Relaxed structures: Pnnm NiSb2(010) on Pm-3m Na3OCl(100)

6 cells of NiSb2(010) on 6 of Na3OCl(100), with [101] along [011]; the film is strained by +2.6% and −3.8% in the plane and +0.5% along its normal. The learned potential PET-MAD placed the film on the substrate, for up to three pairs of terminations. DFT then relaxed up to 6 Å on each side of the interface, with the rest of the substrate held and the rest of the film rigid, and the same atoms of each slab alone.

The interface (30 Cl, 90 Na, 24 Ni, 30 O and 48 Sb atoms), relaxed in r2SCAN+rVV10:
222
Lattice="4.4327 4.4327 0 -13.2981 13.2981 0 0 0 48" pbc="T T F"
Na -2.216 2.217 7.244
Na 2.217 2.217 7.244
Na -6.649 6.65 7.244
Na -2.216 6.65 7.244
Na -11.082 11.082 7.244
Na -6.649 11.082 7.244
Cl -0.008 4.435 7.35
Cl 4.425 4.435 7.35
Cl -4.441 8.867 7.35
Cl -0.008 8.867 7.35
Cl -8.874 13.3 7.35
Cl -4.441 13.3 7.35
O -2.217 2.218 9.421
Na -0.001 2.222 9.436
O 2.216 2.218 9.421
Na -2.228 4.434 9.441
Na 2.204 4.435 9.441
O -6.65 6.651 9.421
Na -4.434 6.655 9.436
O -2.217 6.651 9.421
Na -0.001 6.655 9.436
Na -6.661 8.867 9.441
Na -2.228 8.867 9.441
O -11.083 11.084 9.421
Na -8.867 11.087 9.436
O -6.65 11.084 9.421
Na -4.434 11.087 9.436
Na -11.094 13.3 9.441
Na -6.661 13.3 9.441
Na -8.867 15.52 9.436
Cl -0.004 0.008 11.646
Na 2.211 2.21 11.641
Cl -4.436 4.44 11.646
Cl -0.004 4.44 11.646
Na -2.222 6.643 11.641
Na 2.211 6.643 11.641
Cl -8.869 8.873 11.646
Cl -4.436 8.873 11.646
Na -6.655 11.076 11.641
Na -2.222 11.075 11.641
Cl -8.869 13.306 11.646
Na -6.655 15.508 11.641
O -2.216 2.216 13.854
Na 0 2.216 13.854
O 2.216 2.216 13.854
Na -2.216 4.433 13.854
Na 2.216 4.433 13.854
O -6.649 6.649 13.854
Na -4.433 6.649 13.854
O -2.216 6.649 13.854
Na 0 6.649 13.854
Na -6.649 8.865 13.854
Na -2.216 8.865 13.854
O -11.082 11.082 13.854
Na -8.865 11.082 13.854
O -6.649 11.082 13.854
Na -4.433 11.082 13.854
Na -11.082 13.298 13.854
Na -6.649 13.298 13.854
Na -8.865 15.514 13.854
Cl 0 0 16.07
Na -2.216 2.216 16.07
Na 2.216 2.216 16.07
Cl -4.433 4.433 16.07
Cl 0 4.433 16.07
Na -6.649 6.649 16.07
Na -2.216 6.649 16.07
Cl -8.865 8.865 16.07
Cl -4.433 8.865 16.07
Na -11.082 11.082 16.07
Na -6.649 11.082 16.07
Cl -8.865 13.298 16.07
O -2.216 2.216 18.286
Na 0 2.216 18.286
O 2.216 2.216 18.286
Na -2.216 4.433 18.286
Na 2.216 4.433 18.286
O -6.649 6.649 18.286
Na -4.433 6.649 18.286
O -2.216 6.649 18.286
Na 0 6.649 18.286
Na -6.649 8.865 18.286
Na -2.216 8.865 18.286
O -11.082 11.082 18.286
Na -8.865 11.082 18.286
O -6.649 11.082 18.286
Na -4.433 11.082 18.286
Na -11.082 13.298 18.286
Na -6.649 13.298 18.286
Na -8.865 15.514 18.286
Cl 0 0 20.503
Na -2.216 2.216 20.503
Na 2.216 2.216 20.503
Cl -4.433 4.433 20.503
Cl 0 4.433 20.503
Na -6.649 6.649 20.503
Na -2.216 6.649 20.503
Cl -8.865 8.865 20.503
Cl -4.433 8.865 20.503
Na -11.082 11.082 20.503
Na -6.649 11.082 20.503
Cl -8.865 13.298 20.503
O -2.216 2.216 22.719
Na 0 2.216 22.719
O 2.216 2.216 22.719
Na -2.216 4.433 22.719
Na 2.216 4.433 22.719
O -6.649 6.649 22.719
Na -4.433 6.649 22.719
O -2.216 6.649 22.719
Na 0 6.649 22.719
Na -6.649 8.865 22.719
Na -2.216 8.865 22.719
O -11.082 11.082 22.719
Na -8.865 11.082 22.719
O -6.649 11.082 22.719
Na -4.433 11.082 22.719
Na -11.082 13.298 22.719
Na -6.649 13.298 22.719
Na -8.865 15.514 22.719
Cl -8.856 8.882 24.702
Cl -9.015 13.326 24.715
Cl -4.236 8.815 24.75
Na -6.682 6.764 24.912
Na -6.645 11.112 24.894
Na -6.59 15.349 24.901
Cl -0.121 0.247 24.977
Na -2.182 2.27 24.985
Na -2.226 6.829 25.015
Na -11.094 15.262 24.971
Cl 0.07 8.581 25.067
Cl -0.094 4.514 25.344
Na 2.444 4.463 26.945
O -6.517 6.858 27.04
Na -8.905 10.938 26.97
O -6.631 11.135 27.013
Na -4.374 11.355 26.997
O -6.771 15.389 27.036
Na -2.625 4.384 27.125
Na -8.861 14.791 27.058
Na -4.44 7.492 27.167
O -11.04 15.519 27.265
O -2.148 2.216 27.417
Na -11.632 13.052 27.509
Na 0.082 2.619 27.594
Na -0.152 6.335 27.608
O -2.38 6.572 27.576
Na -6.597 9.044 27.602
Na -1.624 9.249 27.67
Na -6.717 13.209 27.68
Sb -10.56 15.987 29.303
Sb -3.042 6.148 29.53
Sb 2.093 6.601 29.515
Sb -9.429 12.55 29.493
Sb -8.83 8.99 29.577
Sb -3.874 9.774 29.56
Ni -3.892 3.916 30.338
Ni 1.219 4.463 30.344
Ni -4.693 7.648 30.583
Ni -10.477 10.566 30.642
Ni -11.245 13.984 30.566
Ni -5.405 11.394 30.66
Sb 0.202 2.34 31.122
Sb -0.595 6.176 31.106
Sb -1.391 9.89 31.166
Sb -6.53 9.221 31.257
Sb -7.269 12.913 31.317
Sb -7.999 16.413 31.263
Sb -2.726 3.98 32.606
Sb 2.404 4.662 32.595
Sb -3.443 7.66 32.714
Sb -10.146 14.261 32.747
Sb -9.349 10.648 32.81
Sb -4.146 11.379 32.768
Ni -0.946 2.355 33.52
Ni -1.633 6.074 33.551
Ni -7.532 9.055 33.63
Ni -2.359 9.761 33.588
Ni -8.285 12.754 33.64
Ni -9.078 16.408 33.578
Sb 0.178 4.47 34.41
Sb -0.518 8.183 34.413
Sb -5.712 7.443 34.468
Sb -6.448 11.161 34.484
Sb -12.432 14.089 34.467
Sb -7.227 14.864 34.487
Sb -2.05 2.279 35.844
Sb -2.789 5.973 35.844
Sb -8.7 8.928 35.844
Sb -3.528 9.666 35.844
Sb -9.438 12.622 35.844
Sb -10.177 16.316 35.844
Ni 1.299 4.602 36.723
Ni -4.611 7.557 36.723
Ni 0.561 8.296 36.723
Ni -5.35 11.251 36.723
Ni -11.26 14.206 36.723
Ni -6.088 14.945 36.723
Sb 0.227 2.493 37.572
Sb -0.512 6.187 37.572
Sb -6.423 9.142 37.572
Sb -1.251 9.881 37.572
Sb -7.161 12.836 37.572
Sb -7.9 16.53 37.572
Sb -2.917 3.948 39.172
Sb 2.255 4.686 39.172
Sb -3.655 7.642 39.172
Sb -9.566 10.597 39.172
Sb -4.394 11.336 39.172
Sb -10.305 14.291 39.172
Ni -0.966 2.391 39.699
Ni -1.704 6.085 39.699
Ni -7.615 9.04 39.699
Ni -2.443 9.779 39.699
Ni -8.353 12.735 39.699
Ni -9.092 16.428 39.699
Sb 0.607 0.77 40.832
Sb -0.132 4.464 40.832
Sb -6.042 7.419 40.832
Sb -0.871 8.158 40.832
Sb -6.781 11.113 40.832
Sb -7.52 14.807 40.832

The strained slab of Pnnm NiSb2(010) alone (24 Ni and 48 Sb atoms), relaxed in r2SCAN+rVV10:
72
Lattice="4.4327 4.4327 0 -13.2981 13.2981 0 0 0 25.6" pbc="T T F"
Sb 2.822 2.998 7.107
Sb -3.087 5.954 7.106
Sb 2.084 6.692 7.107
Sb -3.826 9.646 7.106
Sb -9.737 12.602 7.107
Sb -4.566 13.34 7.107
Ni 1.222 4.614 8.231
Ni -4.689 7.567 8.231
Ni 0.483 8.307 8.231
Ni -5.427 11.26 8.23
Ni -11.338 14.217 8.231
Ni -6.166 14.955 8.231
Sb 0.02 2.477 8.787
Sb -0.719 6.171 8.787
Sb -6.63 9.125 8.787
Sb -1.458 9.864 8.787
Sb -7.367 12.819 8.787
Sb -8.107 16.514 8.787
Sb -2.701 3.966 10.34
Sb 2.47 4.705 10.34
Sb -3.441 7.66 10.341
Sb -9.351 10.615 10.34
Sb -4.179 11.354 10.34
Sb -10.089 14.309 10.34
Ni -0.911 2.384 11.235
Ni -1.65 6.078 11.235
Ni -7.561 9.033 11.235
Ni -2.389 9.772 11.235
Ni -8.299 12.727 11.235
Ni -9.038 16.421 11.235
Sb 0.184 4.494 12.102
Sb -5.726 7.449 12.102
Sb -0.554 8.188 12.102
Sb -6.465 11.143 12.102
Sb -12.375 14.098 12.102
Sb -7.204 14.837 12.102
Sb -2.046 2.279 13.489
Sb -2.785 5.973 13.489
Sb -8.695 8.928 13.489
Sb -3.523 9.666 13.489
Sb -9.434 12.622 13.489
Sb -10.172 16.316 13.489
Ni 1.304 4.602 14.367
Ni -4.606 7.557 14.367
Ni 0.565 8.296 14.367
Ni -5.345 11.251 14.367
Ni -11.255 14.206 14.367
Ni -6.084 14.945 14.367
Sb 0.231 2.493 15.217
Sb -0.508 6.187 15.217
Sb -6.418 9.143 15.217
Sb -1.246 9.881 15.217
Sb -7.157 12.836 15.217
Sb -7.895 16.53 15.217
Sb -2.912 3.948 16.816
Sb 2.259 4.687 16.816
Sb -3.651 7.642 16.816
Sb -9.561 10.597 16.816
Sb -4.39 11.336 16.816
Sb -10.3 14.291 16.816
Ni -0.961 2.392 17.344
Ni -1.7 6.085 17.344
Ni -7.61 9.041 17.344
Ni -2.438 9.779 17.344
Ni -8.349 12.735 17.344
Ni -9.088 16.428 17.344
Sb 0.612 0.77 18.477
Sb -0.127 4.464 18.477
Sb -6.037 7.419 18.477
Sb -0.866 8.158 18.477
Sb -6.776 11.113 18.477
Sb -7.515 14.807 18.477

The interface (30 Cl, 90 Na, 24 Ni, 30 O and 48 Sb atoms), relaxed in r2SCAN+rVV10:
222
Lattice="4.4327 4.4327 0 -13.2981 13.2981 0 0 0 48" pbc="T T F"
Na 0 2.216 6.915
Na -2.214 4.433 6.913
Na 2.219 4.433 6.913
Na -4.432 6.649 6.915
Na 0 6.649 6.915
Na -6.647 8.866 6.913
Na -2.214 8.866 6.913
Na -8.865 11.082 6.915
Na -4.432 11.082 6.915
Na -11.079 13.298 6.913
Na -6.647 13.298 6.913
Na -8.865 15.514 6.915
O 2.213 2.216 6.951
O -2.22 6.649 6.951
O 2.213 6.649 6.951
O -6.653 11.081 6.951
O -2.22 11.081 6.951
O -6.653 15.514 6.951
Cl -0.008 4.439 9.114
Cl 4.425 4.439 9.114
Cl -4.441 8.871 9.114
Cl -0.008 8.871 9.114
Cl -8.873 13.304 9.114
Cl -4.441 13.304 9.114
Na 2.211 2.211 9.163
Na -2.221 6.644 9.163
Na 2.211 6.644 9.163
Na -6.654 11.077 9.163
Na -2.222 11.077 9.163
Na -6.654 15.509 9.163
O -2.216 2.216 11.382
Na 0 2.216 11.382
O 2.216 2.216 11.382
Na -2.216 4.433 11.382
Na 2.216 4.433 11.382
O -6.649 6.649 11.382
Na -4.433 6.649 11.382
O -2.216 6.649 11.382
Na 0 6.649 11.382
Na -6.649 8.865 11.382
Na -2.216 8.865 11.382
O -11.082 11.082 11.382
Na -8.865 11.082 11.382
O -6.649 11.082 11.382
Na -4.433 11.082 11.382
Na -11.082 13.298 11.382
Na -6.649 13.298 11.382
Na -8.865 15.514 11.382
Cl 0 0 13.598
Na -2.216 2.216 13.598
Na 2.216 2.216 13.598
Cl -4.433 4.433 13.598
Cl 0 4.433 13.598
Na -6.649 6.649 13.598
Na -2.216 6.649 13.598
Cl -8.865 8.865 13.598
Cl -4.433 8.865 13.598
Na -11.082 11.082 13.598
Na -6.649 11.082 13.598
Cl -8.865 13.298 13.598
O -2.216 2.216 15.814
Na 0 2.216 15.814
O 2.216 2.216 15.814
Na -2.216 4.433 15.814
Na 2.216 4.433 15.814
O -6.649 6.649 15.814
Na -4.433 6.649 15.814
O -2.216 6.649 15.814
Na 0 6.649 15.814
Na -6.649 8.865 15.814
Na -2.216 8.865 15.814
O -11.082 11.082 15.814
Na -8.865 11.082 15.814
O -6.649 11.082 15.814
Na -4.433 11.082 15.814
Na -11.082 13.298 15.814
Na -6.649 13.298 15.814
Na -8.865 15.514 15.814
Cl 0 0 18.031
Na -2.216 2.216 18.031
Na 2.216 2.216 18.031
Cl -4.433 4.433 18.031
Cl 0 4.433 18.031
Na -6.649 6.649 18.031
Na -2.216 6.649 18.031
Cl -8.865 8.865 18.031
Cl -4.433 8.865 18.031
Na -11.082 11.082 18.031
Na -6.649 11.082 18.031
Cl -8.865 13.298 18.031
O -2.216 2.216 20.247
Na 0 2.216 20.247
O 2.216 2.216 20.247
Na -2.216 4.433 20.247
Na 2.216 4.433 20.247
O -6.649 6.649 20.247
Na -4.433 6.649 20.247
O -2.216 6.649 20.247
Na 0 6.649 20.247
Na -6.649 8.865 20.247
Na -2.216 8.865 20.247
O -11.082 11.082 20.247
Na -8.865 11.082 20.247
O -6.649 11.082 20.247
Na -4.433 11.082 20.247
Na -11.082 13.298 20.247
Na -6.649 13.298 20.247
Na -8.865 15.514 20.247
Cl 0.003 4.421 22.408
Na -6.658 6.668 22.445
Cl -8.877 8.888 22.428
Cl -4.444 8.878 22.413
Cl -0.006 8.858 22.404
Cl -8.878 13.309 22.437
Cl -8.864 17.725 22.437
Na -2.246 2.262 22.47
Na -2.207 6.59 22.469
Na -6.694 11.155 22.489
Na -11.086 15.505 22.458
Na -6.612 15.466 22.497
Na -0.012 2.243 24.649
Na 2.189 4.424 24.625
O -6.668 6.674 24.642
Na -2.272 8.872 24.608
O 2.204 2.215 24.681
Na -4.46 6.636 24.676
O -2.248 6.634 24.685
Na -0.024 6.63 24.741
O 2.2 6.636 24.689
Na -6.628 8.893 24.65
O -11.089 11.1 24.749
O -6.658 11.12 24.727
Na -4.443 11.127 24.675
Na -11.101 13.309 24.663
Na -8.877 15.5 24.669
Na -2.285 4.419 24.815
Na -8.873 11.121 24.818
Na -6.624 13.326 24.875
Cl -0.044 4.406 26.639
Cl -4.413 8.905 26.582
Cl -0.24 8.9 26.582
Cl 4.398 4.423 26.708
Cl -8.682 8.822 26.74
Cl -8.873 13.349 26.777
Na 2.204 2.247 26.908
Na 2.382 6.457 26.89
Na -2.219 6.795 26.909
Na -2.255 11.073 26.871
Na -6.636 10.963 26.958
Na -11.27 11.287 26.98
Sb -3.117 3.36 29.583
Sb -4.183 6.618 29.702
Sb 1.706 4.295 29.804
Sb -4.948 10.432 29.878
Sb -10.887 13.675 29.87
Sb -5.736 14.258 29.854
Ni 0.909 2.124 30.89
Ni 0.163 5.998 30.923
Ni -5.774 8.299 30.864
Ni -0.496 8.916 30.892
Ni -6.518 12.132 30.885
Ni -7.277 15.977 30.884
Sb 4.151 4.345 31.439
Sb -7.67 9.958 31.412
Sb -2.428 10.577 31.445
Sb -8.414 13.783 31.427
Sb -0.96 3.724 31.482
Sb -1.987 7.09 31.535
Sb 1.444 5.759 33.043
Sb -4.592 8.576 33.012
Sb -10.41 11.571 32.979
Sb -5.243 12.258 32.98
Sb -11.111 15.326 32.993
Sb -3.817 4.864 33.075
Ni -1.93 3.408 33.924
Ni 3.218 4.139 33.902
Ni -2.783 7.013 33.924
Ni -8.636 9.967 33.884
Ni -3.467 10.674 33.892
Ni -9.354 13.689 33.89
Sb -8.258 15.811 34.747
Sb -0.101 1.804 34.752
Sb -0.862 5.505 34.776
Sb -6.838 8.378 34.789
Sb -1.666 9.114 34.804
Sb -7.526 12.09 34.752
Sb -3.112 3.243 36.155
Sb 2.06 3.981 36.155
Sb -3.85 6.936 36.155
Sb -9.761 9.892 36.155
Sb -4.589 10.63 36.155
Sb -10.5 13.585 36.155
Ni 0.977 1.872 37.034
Ni 0.238 5.566 37.034
Ni -5.672 8.521 37.034
Ni -0.501 9.26 37.034
Ni -6.411 12.215 37.034
Ni -7.15 15.909 37.034
Sb -0.835 3.457 37.883
Sb -1.573 7.151 37.883
Sb -7.484 10.106 37.883
Sb -2.312 10.845 37.883
Sb -8.223 13.8 37.883
Sb -8.961 17.494 37.883
Sb 1.932 1.957 39.483
Sb -3.978 4.912 39.483
Sb 1.193 5.651 39.483
Sb -4.717 8.606 39.483
Sb -10.627 11.561 39.483
Sb -5.456 12.3 39.483
Ni -2.027 3.355 40.01
Ni 3.145 4.094 40.01
Ni -2.766 7.049 40.01
Ni -8.676 10.005 40.01
Ni -3.504 10.743 40.01
Ni -9.415 13.698 40.01
Sb -0.454 1.734 41.143
Sb -1.193 5.428 41.143
Sb -7.103 8.383 41.143
Sb -1.932 9.122 41.143
Sb -7.842 12.077 41.143
Sb -8.581 15.771 41.143
